Relaxed structures from a DFT study of W at the coincidence interface of Rh(111) with Ti-terminated TiN(111)

They can include metastable forms and reference structures, such as a clean host or a free molecule. Learned potentials proposed many of the starting structures, and made any amorphous part.

A periodic cell (N39Rh95Ti52W), relaxed in r2SCAN with the first 42 atoms held:
187
Lattice="10.7495 0 0 -5.3747 9.3093 0 5.3747 -3.1031 22.6404" pbc="T T T"
N -0.007 6.211 18.443
N 8.236 -2.382 18.465
N 11.131 -1.672 18.489
N 14.062 -0.972 18.465
N 6.213 -0.243 18.474
N 9.096 0.505 18.489
N 11.999 1.18 18.489
N 4.157 1.887 18.52
N 7.029 2.67 18.52
N 9.928 3.368 18.465
N 2.043 4.051 18.474
N 4.915 4.766 18.52
N 7.847 5.515 18.474
Ti 10.742 0.004 19.644
Ti 12.8 -2.107 19.669
Ti 4.987 -1.451 19.657
Ti 7.885 -0.723 19.669
Ti 2.906 0.68 19.663
Ti 5.868 1.402 19.665
Ti 8.7 2.19 19.663
Ti 11.541 2.843 19.669
Ti 3.639 3.527 19.665
Ti 6.594 4.395 19.665
Ti 9.505 5.058 19.657
Ti 1.61 5.716 19.657
Ti 4.495 6.453 19.663
Rh 3.951 -0.752 21.787
Rh 6.628 -0.761 21.791
Rh 9.431 -0.79 21.755
Rh 12.085 -0.733 21.755
Rh 8.003 1.464 21.804
Rh 10.709 1.537 21.755
Rh 2.626 1.647 21.804
Rh 9.418 3.81 21.787
Rh 1.387 3.95 21.791
Rh 8.087 6.134 21.791
Rh -0.007 6.211 21.763
Rh 5.473 6.212 21.804
Rh 2.733 6.264 21.787
Rh 5.28 1.582 21.918
Rh 6.732 3.795 21.918
Rh 4.089 3.946 21.918
Rh -0.035 1.547 1.42
Rh 8.057 1.539 1.409
Rh 2.659 1.564 1.408
Rh 5.384 1.558 1.406
Rh -1.394 3.878 1.443
Rh 1.294 3.863 1.441
Rh 4.011 3.867 1.404
Rh 6.7 3.901 1.407
Rh 2.701 6.18 1.443
Rh 5.378 6.228 1.405
Rh -2.697 6.258 1.432
Rh 1.374 8.519 1.439
Rh 4.042 8.526 1.424
Rh -4.04 8.567 1.415
Rh -1.336 8.579 1.446
Rh -0.008 6.215 1.479
Rh 1.326 0.78 3.588
Rh 4.019 0.799 3.615
Rh 6.709 0.783 3.613
Rh 9.392 0.779 3.616
Rh -0.028 3.105 3.618
Rh 2.67 3.111 3.611
Rh 5.359 3.114 3.609
Rh 8.037 3.11 3.618
Rh -1.38 5.448 3.602
Rh 1.334 5.426 3.626
Rh 4.042 5.435 3.589
Rh 6.705 5.445 3.61
Rh -2.699 7.784 3.619
Rh -0.005 7.77 3.628
Rh 2.69 7.752 3.622
Rh 5.37 7.767 3.615
Rh 2.668 0.016 5.799
Rh 5.37 0.016 5.804
Rh 8.066 0.012 5.809
Rh 10.738 0.013 5.809
Rh 1.324 2.342 5.829
Rh 4.022 2.329 5.801
Rh 6.705 2.349 5.812
Rh 9.381 2.337 5.804
Rh -0.008 4.648 5.813
Rh 2.657 4.642 5.816
Rh 5.346 4.666 5.802
Rh 8.036 4.678 5.797
Rh -1.365 6.997 5.788
Rh 1.336 6.995 5.791
Rh 4.015 6.982 5.805
Rh 6.69 7.002 5.809
Rh -0.016 6.21 7.938
Rh 6.741 -0.761 7.971
Rh 9.397 -0.783 8.014
Rh 4.05 -0.742 7.978
Rh 12.083 -0.746 8.01
Rh 2.679 1.569 8.005
Rh 5.375 1.579 7.996
Rh 8.04 1.584 8.009
Rh 10.724 1.585 8.013
W 1.313 3.855 7.977
Rh 3.984 3.862 8
Rh 6.677 3.907 7.998
Rh 9.369 3.916 7.982
Rh 2.652 6.16 7.981
Rh 5.334 6.198 8.007
Rh 8.02 6.247 7.972
Rh 1.237 5.382 10.149
Rh 0.06 7.755 10.133
Rh -0.136 3.103 10.25
Rh -1.389 5.534 10.155
Rh -2.658 7.865 10.247
Rh 9.382 0.75 10.301
Rh 1.292 0.811 10.315
Rh 4.09 0.782 10.268
Rh 6.768 0.768 10.262
Rh 2.614 3.061 10.254
Rh 5.353 3.116 10.3
Rh 8.008 3.188 10.27
Rh 3.946 5.374 10.278
Rh 6.671 5.51 10.263
Rh 2.715 7.68 10.252
Rh 5.381 7.791 10.295
Ti 4.876 -1.401 12.395
Ti 7.832 -0.671 12.397
Ti 10.744 0.005 12.415
Ti 2.853 0.722 12.394
Ti 5.75 1.46 12.402
Ti 8.682 2.116 12.393
Ti 0.875 2.868 12.403
Ti 3.757 3.605 12.413
Ti 6.609 4.261 12.406
Ti 9.523 4.923 12.397
Ti 1.736 5.784 12.411
Ti 4.576 6.474 12.39
Ti 7.415 7.124 12.394
N 0.45 4.55 13.546
N -1.665 6.647 13.54
N 1.21 7.427 13.54
N 9.488 -1.172 13.569
N 12.391 -0.5 13.569
N 4.526 0.248 13.583
N 7.424 0.98 13.595
N 10.355 1.681 13.568
N 2.504 2.388 13.591
N 5.37 3.106 13.618
N 8.265 3.802 13.588
N 3.323 5.266 13.59
N 6.187 5.949 13.594
Ti -0.004 6.208 14.747
Ti 11.148 -1.674 14.791
Ti 3.293 -0.963 14.776
Ti 6.19 -0.229 14.772
Ti 9.092 0.496 14.793
Ti 11.996 1.189 14.792
Ti 4.135 1.906 14.787
Ti 7.024 2.638 14.788
Ti 9.932 3.342 14.776
Ti 2.073 4.06 14.777
Ti 4.948 4.776 14.789
Ti 7.848 5.483 14.774
Ti 2.888 6.94 14.778
N 12.804 -2.154 16.025
N 4.953 -1.431 16.014
N 7.845 -0.702 16.025
N 10.744 0.004 16.03
N 2.893 0.709 16.035
N 5.785 1.438 16.046
N 8.684 2.161 16.034
N 11.582 2.866 16.026
N 3.717 3.58 16.047
N 6.606 4.301 16.046
N 9.507 5.016 16.015
N 1.648 5.736 16.015
N 4.532 6.45 16.036
Ti 6.603 -1.899 17.273
Ti 9.492 -1.182 17.267
Ti 12.396 -0.487 17.267
Ti 4.549 0.235 17.286
Ti 7.446 0.969 17.284
Ti 10.342 1.681 17.269
Ti 2.478 2.377 17.286
Ti 5.369 3.108 17.317
Ti 8.266 3.833 17.286
Ti 0.415 4.542 17.274
Ti 3.291 5.253 17.288
Ti 6.182 5.976 17.285
Ti 9.087 6.679 17.273

A periodic cell (N39Rh95Ti52W), relaxed in r2SCAN with the first 42 atoms held:
187
Lattice="10.7495 0 0 -5.3747 9.3093 0 5.3747 -3.1031 22.6404" pbc="T T T"
N -0.007 6.211 18.443
N 8.236 -2.382 18.465
N 11.131 -1.672 18.489
N 14.062 -0.972 18.465
N 6.213 -0.243 18.474
N 9.096 0.505 18.489
N 11.999 1.18 18.489
N 4.157 1.887 18.52
N 7.029 2.67 18.52
N 9.928 3.368 18.465
N 2.043 4.051 18.474
N 4.915 4.766 18.52
N 7.847 5.515 18.474
Ti 10.742 0.004 19.644
Ti 12.8 -2.107 19.669
Ti 4.987 -1.451 19.657
Ti 7.885 -0.723 19.669
Ti 2.906 0.68 19.663
Ti 5.868 1.402 19.665
Ti 8.7 2.19 19.663
Ti 11.541 2.843 19.669
Ti 3.639 3.527 19.665
Ti 6.594 4.395 19.665
Ti 9.505 5.058 19.657
Ti 1.61 5.716 19.657
Ti 4.495 6.453 19.663
Rh 3.951 -0.752 21.787
Rh 6.628 -0.761 21.791
Rh 9.431 -0.79 21.755
Rh 12.085 -0.733 21.755
Rh 8.003 1.464 21.804
Rh 10.709 1.537 21.755
Rh 2.626 1.647 21.804
Rh 9.418 3.81 21.787
Rh 1.387 3.95 21.791
Rh 8.087 6.134 21.791
Rh -0.007 6.211 21.763
Rh 5.473 6.212 21.804
Rh 2.733 6.264 21.787
Rh 5.28 1.582 21.918
Rh 6.732 3.795 21.918
Rh 4.089 3.946 21.918
Rh -0.03 1.545 1.416
Rh 8.061 1.538 1.409
Rh 2.663 1.562 1.411
Rh 5.388 1.558 1.405
Rh -1.394 3.88 1.442
Rh 1.298 3.861 1.436
Rh 4.016 3.867 1.406
Rh 6.702 3.9 1.406
Rh 2.707 6.176 1.444
Rh 5.382 6.225 1.411
Rh -2.693 6.256 1.434
Rh 1.377 8.517 1.435
Rh 4.048 8.523 1.416
Rh -4.035 8.566 1.417
Rh -1.332 8.579 1.443
Rh -0.006 6.212 1.481
Rh 1.333 0.789 3.614
Rh 4.028 0.793 3.616
Rh 6.716 0.777 3.612
Rh 9.396 0.774 3.613
Rh -0.025 3.089 3.594
Rh 2.675 3.108 3.613
Rh 5.368 3.109 3.606
Rh 8.044 3.105 3.617
Rh -1.36 5.441 3.622
Rh 1.339 5.425 3.623
Rh 4.033 5.429 3.617
Rh 6.713 5.443 3.612
Rh -2.702 7.789 3.593
Rh 0.003 7.77 3.622
Rh 2.707 7.758 3.594
Rh 5.377 7.765 3.614
Rh 2.683 0.002 5.802
Rh 5.384 0.019 5.794
Rh 8.071 0.006 5.799
Rh 10.742 0.007 5.817
Rh 1.328 2.321 5.8
Rh 4.023 2.323 5.81
Rh 6.721 2.338 5.809
Rh 9.402 2.339 5.803
Rh 2.682 4.641 5.794
Rh -0.015 4.672 5.81
Rh 5.359 4.666 5.808
Rh 8.036 4.669 5.794
Rh -1.338 6.99 5.808
Rh 1.332 6.976 5.81
Rh 4.019 6.987 5.804
Rh 6.703 7.002 5.799
W -0.006 6.213 7.95
Rh 4.077 -0.764 7.977
Rh 6.747 -0.778 7.965
Rh 9.403 -0.788 8.011
Rh 12.1 -0.755 8.011
Rh 2.7 1.552 8.009
Rh 5.392 1.566 7.993
Rh 8.051 1.578 8.01
Rh 10.724 1.564 8.011
Rh 1.312 3.859 7.966
Rh 4.019 3.86 7.992
Rh 6.693 3.903 7.991
Rh 9.368 3.93 7.978
Rh 2.659 6.163 7.978
Rh 5.353 6.199 8.009
Rh 8.047 6.249 7.966
Rh 1.28 5.372 10.145
Rh -1.378 5.524 10.147
Rh 0.082 7.749 10.145
Rh 9.398 0.748 10.296
Rh 1.308 0.804 10.294
Rh 4.107 0.776 10.264
Rh 6.783 0.763 10.264
Rh -0.111 3.117 10.258
Rh 2.629 3.06 10.264
Rh 5.37 3.11 10.287
Rh 8.021 3.185 10.263
Rh 3.982 5.371 10.262
Rh 6.695 5.509 10.265
Rh 2.73 7.671 10.257
Rh 5.401 7.781 10.295
Rh -2.637 7.854 10.259
Ti 4.863 -1.404 12.41
Ti 7.827 -0.669 12.394
Ti 10.74 0.002 12.411
Ti 2.852 0.728 12.389
Ti 5.748 1.459 12.4
Ti 8.685 2.118 12.388
Ti 0.865 2.863 12.395
Ti 3.75 3.602 12.399
Ti 6.606 4.261 12.4
Ti 9.526 4.925 12.41
Ti 1.713 5.8 12.411
Ti 4.565 6.474 12.391
Ti 7.408 7.127 12.395
N 0.445 4.549 13.546
N -1.673 6.649 13.546
N 1.205 7.433 13.546
N 9.484 -1.171 13.568
N 12.388 -0.497 13.567
N 4.522 0.251 13.584
N 7.422 0.982 13.592
N 10.353 1.68 13.568
N 2.5 2.39 13.592
N 5.367 3.107 13.615
N 8.263 3.803 13.585
N 3.315 5.267 13.584
N 6.18 5.949 13.592
Ti 11.143 -1.673 14.79
Ti 3.287 -0.961 14.777
Ti 6.188 -0.227 14.773
Ti 9.089 0.495 14.79
Ti 11.993 1.189 14.79
Ti 4.133 1.907 14.784
Ti 7.023 2.639 14.785
Ti 9.929 3.341 14.778
Ti 2.069 4.064 14.772
Ti 4.944 4.775 14.785
Ti 7.844 5.484 14.774
Ti -0.009 6.21 14.752
Ti 2.884 6.942 14.778
N 12.801 -2.153 16.026
N 4.951 -1.43 16.016
N 7.843 -0.7 16.026
N 10.742 0.004 16.029
N 2.891 0.71 16.034
N 5.783 1.44 16.045
N 8.681 2.161 16.034
N 11.581 2.867 16.026
N 3.715 3.581 16.045
N 6.603 4.301 16.045
N 9.505 5.016 16.016
N 1.646 5.736 16.016
N 4.529 6.45 16.034
Ti 6.601 -1.899 17.275
Ti 9.492 -1.181 17.267
Ti 12.394 -0.486 17.267
Ti 4.547 0.236 17.287
Ti 7.445 0.97 17.284
Ti 10.34 1.681 17.267
Ti 2.477 2.377 17.284
Ti 5.368 3.108 17.315
Ti 8.264 3.834 17.286
Ti 0.415 4.542 17.275
Ti 3.291 5.253 17.287
Ti 6.181 5.975 17.284
Ti 9.086 6.679 17.274

A periodic cell (N39Rh95Ti52W), relaxed in r2SCAN with the first 42 atoms held:
187
Lattice="10.7495 0 0 -5.3747 9.3093 0 5.3747 -3.1031 22.6404" pbc="T T T"
N -0.007 6.211 18.443
N 8.236 -2.382 18.465
N 11.131 -1.672 18.489
N 14.062 -0.972 18.465
N 6.213 -0.243 18.474
N 9.096 0.505 18.489
N 11.999 1.18 18.489
N 4.157 1.887 18.52
N 7.029 2.67 18.52
N 9.928 3.368 18.465
N 2.043 4.051 18.474
N 4.915 4.766 18.52
N 7.847 5.515 18.474
Ti 10.742 0.004 19.644
Ti 12.8 -2.107 19.669
Ti 4.987 -1.451 19.657
Ti 7.885 -0.723 19.669
Ti 2.906 0.68 19.663
Ti 5.868 1.402 19.665
Ti 8.7 2.19 19.663
Ti 11.541 2.843 19.669
Ti 3.639 3.527 19.665
Ti 6.594 4.395 19.665
Ti 9.505 5.058 19.657
Ti 1.61 5.716 19.657
Ti 4.495 6.453 19.663
Rh 3.951 -0.752 21.787
Rh 6.628 -0.761 21.791
Rh 9.431 -0.79 21.755
Rh 12.085 -0.733 21.755
Rh 8.003 1.464 21.804
Rh 10.709 1.537 21.755
Rh 2.626 1.647 21.804
Rh 9.418 3.81 21.787
Rh 1.387 3.95 21.791
Rh 8.087 6.134 21.791
Rh -0.007 6.211 21.763
Rh 5.473 6.212 21.804
Rh 2.733 6.264 21.787
Rh 5.28 1.582 21.918
Rh 6.732 3.795 21.918
Rh 4.089 3.946 21.918
Rh -0.029 1.548 1.416
Rh 8.063 1.541 1.403
Rh 2.662 1.567 1.407
Rh 5.389 1.561 1.404
Rh -1.389 3.883 1.446
Rh 1.299 3.866 1.433
Rh 4.016 3.873 1.403
Rh 6.702 3.906 1.401
Rh 2.707 6.183 1.444
Rh 5.383 6.232 1.407
Rh -2.693 6.262 1.433
Rh 1.38 8.52 1.435
Rh 4.048 8.528 1.42
Rh -4.035 8.57 1.418
Rh -1.333 8.581 1.441
Rh -0.003 6.218 1.476
Rh 1.335 0.796 3.605
Rh 4.03 0.803 3.608
Rh 6.718 0.788 3.605
Rh 9.398 0.781 3.609
Rh -0.026 3.111 3.604
Rh 2.68 3.116 3.605
Rh 5.369 3.118 3.6
Rh 8.044 3.114 3.598
Rh -1.363 5.444 3.611
Rh 1.343 5.434 3.621
Rh 4.037 5.434 3.612
Rh 6.709 5.449 3.608
Rh -2.693 7.791 3.611
Rh 0.004 7.779 3.618
Rh 2.698 7.76 3.617
Rh 5.378 7.772 3.611
Rh 2.684 0.02 5.797
Rh 5.386 0.023 5.784
Rh 8.073 0.024 5.798
Rh 10.748 0.018 5.811
Rh 1.318 2.341 5.769
Rh 4.027 2.337 5.793
Rh 9.396 2.348 5.8
Rh 6.728 2.357 5.778
Rh 2.68 4.65 5.796
Rh -0.016 4.663 5.783
Rh 5.363 4.667 5.804
Rh 8.044 4.678 5.79
Rh -1.353 6.99 5.759
Rh 1.349 6.995 5.787
Rh 4.029 6.995 5.805
Rh 6.706 7.009 5.804
Rh -0.009 6.226 7.929
Rh 6.767 -0.758 7.961
Rh 9.411 -0.77 8.016
Rh 12.09 -0.751 8.01
Rh 4.066 -0.748 7.968
Rh 2.689 1.563 8.013
Rh 5.399 1.574 7.998
Rh 8.054 1.592 8.005
Rh 10.728 1.571 8.009
Rh 1.322 3.861 7.966
Rh 4.025 3.884 7.987
Rh 6.698 3.912 7.989
Rh 9.362 3.923 7.979
Rh 2.681 6.18 7.98
Rh 5.361 6.207 8.015
Rh 8.035 6.257 7.969
W 4.093 0.83 10.038
Rh 1.274 5.4 10.134
Rh -1.366 5.563 10.15
Rh 0.078 7.783 10.121
Rh -0.102 3.13 10.248
Rh 2.735 7.696 10.247
Rh 2.758 -1.389 10.272
Rh 1.309 0.828 10.317
Rh 6.755 0.781 10.289
Rh 9.403 0.763 10.299
Rh 2.634 3.064 10.276
Rh 5.364 3.111 10.294
Rh 8.027 3.209 10.262
Rh 3.979 5.391 10.263
Rh 6.698 5.531 10.283
Rh 5.407 7.803 10.304
Ti 4.862 -1.394 12.391
Ti 7.827 -0.678 12.401
Ti 10.737 -0.005 12.419
Ti 5.743 1.452 12.437
Ti 8.683 2.111 12.384
Ti 0.86 2.857 12.397
Ti 3.756 3.588 12.407
Ti 6.604 4.259 12.404
Ti 9.51 4.916 12.389
Ti 1.723 5.78 12.393
Ti 4.569 6.468 12.391
Ti 7.408 7.123 12.411
Ti 2.845 0.722 12.452
N 0.442 4.548 13.536
N -1.67 6.643 13.542
N 1.203 7.421 13.537
N 9.482 -1.177 13.572
N 12.383 -0.506 13.581
N 4.52 0.244 13.604
N 7.42 0.976 13.601
N 10.351 1.676 13.57
N 2.496 2.394 13.604
N 5.369 3.104 13.627
N 8.261 3.798 13.585
N 3.317 5.26 13.586
N 6.18 5.947 13.599
Ti -0.01 6.203 14.744
Ti 11.143 -1.674 14.795
Ti 3.291 -0.967 14.789
Ti 6.183 -0.234 14.775
Ti 9.088 0.493 14.794
Ti 11.991 1.186 14.798
Ti 4.133 1.906 14.802
Ti 7.027 2.637 14.792
Ti 9.925 3.34 14.774
Ti 2.067 4.059 14.774
Ti 4.945 4.773 14.789
Ti 7.845 5.478 14.777
Ti 2.885 6.936 14.778
N 12.801 -2.156 16.028
N 4.952 -1.435 16.017
N 7.842 -0.704 16.025
N 10.74 0.002 16.034
N 2.89 0.707 16.042
N 8.683 2.16 16.036
N 11.579 2.867 16.027
N 3.714 3.581 16.05
N 6.604 4.3 16.048
N 9.505 5.014 16.015
N 1.644 5.734 16.014
N 4.527 6.447 16.036
N 5.784 1.437 16.051
Ti 6.602 -1.9 17.274
Ti 9.489 -1.183 17.269
Ti 12.394 -0.488 17.272
Ti 4.548 0.235 17.291
Ti 7.445 0.969 17.285
Ti 10.339 1.682 17.268
Ti 2.476 2.377 17.287
Ti 5.369 3.108 17.318
Ti 8.265 3.833 17.287
Ti 0.414 4.542 17.273
Ti 3.29 5.252 17.287
Ti 6.181 5.975 17.284
Ti 9.087 6.677 17.274

A slab (N39Rh95Ti52W, net moment 9.2 μB), relaxed in r2SCAN with the first 42 atoms held:
187
Lattice="10.7495 0 0 -5.3747 9.3093 0 0 0 33.36" pbc="T T F"
N -0.822 3.368 12.535
N 2.042 4.051 12.544
N -2.903 5.515 12.544
N -0.008 6.21 12.513
N 2.861 6.926 12.535
N -2.062 8.337 12.535
N 0.837 9.066 12.544
N 9.095 0.505 12.559
N 1.25 1.18 12.559
N 4.157 1.887 12.59
N 7.029 2.67 12.59
N 4.915 4.766 12.59
N 5.756 7.637 12.559
Ti 10.742 0.004 13.714
Ti 2.906 0.68 13.732
Ti 5.868 1.401 13.734
Ti 8.7 2.19 13.732
Ti 0.792 2.842 13.739
Ti 3.639 3.526 13.734
Ti 6.594 4.394 13.734
Ti -1.244 5.057 13.727
Ti 1.609 5.716 13.727
Ti 4.495 6.453 13.732
Ti -3.324 7.202 13.739
Ti -0.388 7.858 13.727
Ti 2.509 8.586 13.739
Rh -0.04 1.537 15.825
Rh -0.008 6.21 15.833
Rh 4.056 8.519 15.825
Rh -4.039 8.576 15.825
Rh 8.003 1.464 15.874
Rh 2.625 1.646 15.874
Rh -1.332 3.81 15.857
Rh 1.386 3.95 15.861
Rh -2.662 6.133 15.861
Rh 5.472 6.212 15.874
Rh 2.733 6.264 15.857
Rh 1.253 8.548 15.861
Rh -1.425 8.557 15.857
Rh 5.28 1.582 15.988
Rh 6.731 3.795 15.988
Rh 4.089 3.945 15.988
Ti 10.741 0.005 6.5
Ti 2.886 0.721 6.504
Ti 5.779 1.438 6.508
Ti 8.673 2.153 6.504
Ti 0.819 2.868 6.503
Ti 3.713 3.585 6.508
Ti 6.606 4.3 6.508
Ti -1.249 5.016 6.503
Ti 1.646 5.734 6.503
Ti 4.54 6.449 6.504
Ti -3.317 7.165 6.503
Ti -0.423 7.883 6.503
Ti 2.472 8.599 6.503
N 4.54 0.244 7.633
N 7.434 0.962 7.633
N -0.42 1.676 7.63
N 2.475 2.39 7.633
N 5.367 3.107 7.636
N 8.26 3.824 7.633
N 0.407 4.538 7.63
N 3.3 5.255 7.633
N 6.191 5.971 7.633
N -1.664 6.688 7.629
N 1.233 7.406 7.63
N 4.125 8.121 7.63
N -3.729 8.835 7.63
Ti 9.088 0.484 8.842
Ti 1.235 1.197 8.842
Ti -0.837 3.348 8.843
Ti 2.059 4.058 8.843
Ti -2.905 5.497 8.843
Ti -0.008 6.211 8.838
Ti 2.886 6.925 8.843
Ti 5.778 7.642 8.842
Ti -2.073 8.36 8.843
Ti 0.823 9.077 8.843
Ti 4.13 1.914 8.851
Ti 7.02 2.633 8.851
Ti 4.951 4.776 8.851
N 10.741 0.004 10.096
N 2.889 0.716 10.098
N 5.782 1.44 10.106
N 8.677 2.158 10.098
N 0.825 2.866 10.093
N 3.715 3.581 10.106
N 6.603 4.301 10.106
N -1.249 5.017 10.089
N 1.646 5.733 10.089
N 4.534 6.449 10.098
N -3.321 7.162 10.093
N -0.421 7.882 10.089
N 2.472 8.604 10.093
Ti -0.411 1.68 11.343
Ti 4.117 8.126 11.343
Ti -3.729 8.825 11.343
Ti 4.551 0.238 11.36
Ti 7.446 0.971 11.36
Ti 2.477 2.375 11.359
Ti 5.367 3.107 11.387
Ti 8.26 3.836 11.36
Ti 0.413 4.539 11.351
Ti 3.289 5.249 11.361
Ti 6.177 5.977 11.359
Ti -1.665 6.681 11.352
Ti 1.229 7.411 11.352
Rh 1.328 0.797 18.111
Rh 6.674 0.758 18.148
Rh 9.39 0.766 18.112
Rh 0.009 3.123 18.119
Rh 2.68 3.154 18.149
Rh -1.328 5.418 18.138
Rh 6.752 5.411 18.145
Rh 1.339 5.462 18.138
Rh -2.689 7.74 18.116
Rh -0.032 7.75 18.14
Rh 2.659 7.768 18.116
Rh 5.385 7.762 18.118
Rh 3.981 0.772 18.152
Rh 5.368 3.111 18.19
Rh 8.082 3.076 18.156
Rh 4.038 5.473 18.152
Rh 2.674 0.005 20.302
Rh 5.349 0.003 20.338
Rh 8.042 0.012 20.3
Rh 10.742 0.002 20.312
Rh -1.339 2.318 20.322
Rh 1.341 2.33 20.32
Rh 4.016 2.335 20.346
Rh 6.712 2.323 20.347
Rh 8.064 4.645 20.334
Rh 0.004 4.656 20.324
Rh 2.691 4.677 20.333
Rh 5.377 4.653 20.325
Rh -1.36 6.981 20.325
Rh 1.336 6.998 20.325
Rh 4.03 7.003 20.323
Rh 6.709 6.984 20.321
Rh 2.678 1.549 22.534
Rh 8.063 1.55 22.534
Rh -0.003 1.553 22.523
Rh 5.369 1.553 22.542
Rh -1.348 3.879 22.529
Rh 1.343 3.882 22.529
Rh 4.028 3.888 22.537
Rh 6.714 3.885 22.538
Rh -2.692 6.209 22.522
Rh -0.005 6.215 22.525
Rh 2.683 6.216 22.522
Rh 5.37 6.23 22.535
Rh -4.05 8.531 22.531
Rh -1.356 8.537 22.531
Rh 1.342 8.539 22.528
Rh 4.039 8.534 22.534
Rh 1.322 0.753 24.709
Rh 4.017 0.777 24.712
Rh 6.718 0.776 24.71
Rh 9.415 0.756 24.708
Rh -0.004 3.1 24.703
Rh 2.682 3.106 24.703
Rh 5.368 3.113 24.713
Rh 8.055 3.106 24.704
Rh -1.356 5.437 24.7
Rh 1.343 5.439 24.7
Rh 4.038 5.462 24.704
Rh 6.696 5.461 24.706
Rh -2.726 7.761 24.704
Rh -0.008 7.764 24.701
Rh 2.709 7.764 24.704
W 5.368 7.763 24.795
Rh -0.002 4.659 26.846
Rh -1.337 6.983 26.85
Rh 2.682 0 26.873
Rh 8.063 0.004 26.873
Rh -1.349 2.342 26.855
Rh 1.346 2.339 26.854
Rh 4.024 2.333 26.854
Rh 6.721 2.334 26.855
Rh -2.684 4.651 26.852
Rh 2.679 4.652 26.852
Rh 5.37 4.662 26.873
Rh 1.332 6.986 26.851
Rh 4.036 6.992 26.885
Rh 6.705 6.989 26.886
Rh -0.003 9.307 26.853
Rh 5.372 9.303 26.887
